Relaxed surfaces of InIrO4 (P2/c)

Miller indices refer to the conventional cell with roughly a = 4.7 Å, b = 5.6 Å, c = 5.3 Å, beta = 94.0°. A slab's termination, or an adsorbate's site, needn't be the most stable one. Unless it was free, the lattice is the bulk crystal's, which may come from another functional.

A (11-1) slab (12 In, 12 Ir and 48 O atoms), relaxed in r2SCAN:
72
Lattice="7.3872 0 0 1.9382 12.6101 0 0 0 22.7131" pbc="T T F"
O 6.373 5.392 7.227
O 3.649 11.697 7.227
O 0.524 1.571 7.472
O 5.184 2.86 7.543
O 5.187 7.876 7.472
O 2.46 9.165 7.543
O 3.959 0.157 8.135
Ir 2.095 0.819 8.095
In 5.979 0.98 8.111
O 3.676 5.181 8.085
O 1.235 6.462 8.135
Ir 6.757 7.124 8.095
In 3.255 7.285 8.111
O 8.338 11.486 8.085
Ir 5.423 4.385 8.544
Ir 2.698 10.69 8.544
In 1.689 4.454 8.656
In 6.352 10.759 8.656
O 2.574 2.554 8.884
O 7.237 8.859 8.885
O 7.145 3.698 9.274
O 4.421 10.003 9.274
O 5.906 6.135 9.485
O 3.182 12.44 9.485
O 6.125 1.134 10.21
O 3.401 7.439 10.21
O 4.934 3.602 10.323
O 2.21 9.907 10.323
O 2.237 4.79 10.7
O 6.9 11.095 10.7
In 3.047 2.85 11.028
Ir 6.652 2.858 11.02
Ir 3.928 9.163 11.02
In 7.709 9.155 11.028
O 3.514 0.814 11.261
O 8.177 7.119 11.261
O 1.024 2.143 11.452
O 5.687 8.448 11.452
In 1.492 0.107 11.686
Ir 5.273 0.099 11.694
Ir 2.549 6.404 11.694
In 6.154 6.412 11.685
O 6.964 4.472 12.013
O 4.239 10.777 12.013
O 4.267 5.66 12.39
O 8.929 11.965 12.39
O 5.8 1.822 12.504
O 3.076 8.128 12.504
O 3.295 3.127 13.228
O 7.957 9.432 13.229
O 2.056 5.564 13.439
O 6.718 11.869 13.44
O 1.964 0.403 13.829
O 6.627 6.708 13.829
In 7.512 4.808 14.057
In 4.787 11.113 14.058
Ir 3.778 4.877 14.169
Ir 8.441 11.182 14.169
In 5.946 1.977 14.602
Ir 2.444 2.138 14.618
O 0.579 2.8 14.578
O 5.525 4.081 14.628
In 3.222 8.282 14.602
Ir 7.106 8.443 14.618
O 5.242 9.105 14.578
O 2.801 10.386 14.628
O 6.741 0.097 15.17
O 4.014 1.386 15.241
O 4.017 6.402 15.17
O 1.289 7.691 15.241
O 2.828 3.87 15.486
O 7.491 10.175 15.486

A (11-1) slab with O added as an adsorbate (12 In, 12 Ir and 49 O atoms, net moment 1.3 μB), relaxed in r2SCAN with the first 36 atoms held:
73
Lattice="7.3872 0 0 1.9382 12.6101 0 0 0 22.7131" pbc="T T F"
O 6.373 5.392 5.977
O 3.649 11.697 5.977
O 0.524 1.571 6.222
O 5.187 7.876 6.222
O 5.184 2.86 6.293
O 2.46 9.165 6.293
Ir 2.095 0.819 6.845
O 3.676 5.181 6.835
Ir 6.757 7.124 6.845
O 8.338 11.486 6.835
O 3.959 0.157 6.885
In 5.979 0.98 6.861
O 1.235 6.462 6.885
In 3.255 7.285 6.861
Ir 5.423 4.385 7.294
Ir 2.698 10.69 7.294
In 1.689 4.454 7.406
In 6.352 10.759 7.406
O 2.574 2.554 7.634
O 7.237 8.859 7.635
O 7.145 3.698 8.024
O 4.421 10.003 8.024
O 5.906 6.135 8.235
O 3.182 12.44 8.235
O 6.125 1.134 8.96
O 3.401 7.439 8.96
O 4.934 3.602 9.073
O 2.21 9.907 9.073
O 2.237 4.79 9.45
O 6.9 11.095 9.45
In 3.047 2.85 9.778
Ir 6.652 2.858 9.77
Ir 3.928 9.163 9.77
In 7.709 9.155 9.778
O 3.514 0.814 10.011
O 8.177 7.119 10.011
O 1.021 2.144 10.205
O 5.677 8.445 10.16
In 1.48 0.11 10.434
Ir 5.276 0.082 10.443
Ir 2.546 6.406 10.443
In 6.164 6.419 10.451
O 4.238 10.788 10.739
O 6.967 4.475 10.766
O 4.272 5.654 11.134
O 8.926 11.923 11.122
O 5.797 1.804 11.245
O 3.081 8.129 11.239
O 7.92 9.412 11.949
O 3.275 3.114 11.967
O 2.057 5.554 12.185
O 6.705 11.883 12.174
O 1.956 0.402 12.58
O 6.713 6.726 12.565
In 7.512 4.801 12.818
In 4.794 11.123 12.778
Ir 3.785 4.856 12.908
Ir 8.414 11.089 12.879
O 5.237 9.15 13.206
In 5.958 1.94 13.345
O 0.576 2.789 13.329
O 5.521 4.051 13.344
In 3.296 8.298 13.343
O 2.775 10.396 13.319
Ir 2.44 2.131 13.369
Ir 7.084 8.373 13.59
O 6.733 0.045 13.844
O 4.05 6.377 13.881
O 4.014 1.397 13.988
O 1.413 7.771 14.027
O 2.823 3.877 14.229
O 7.492 10.193 14.283
O 6.387 7.727 15.083
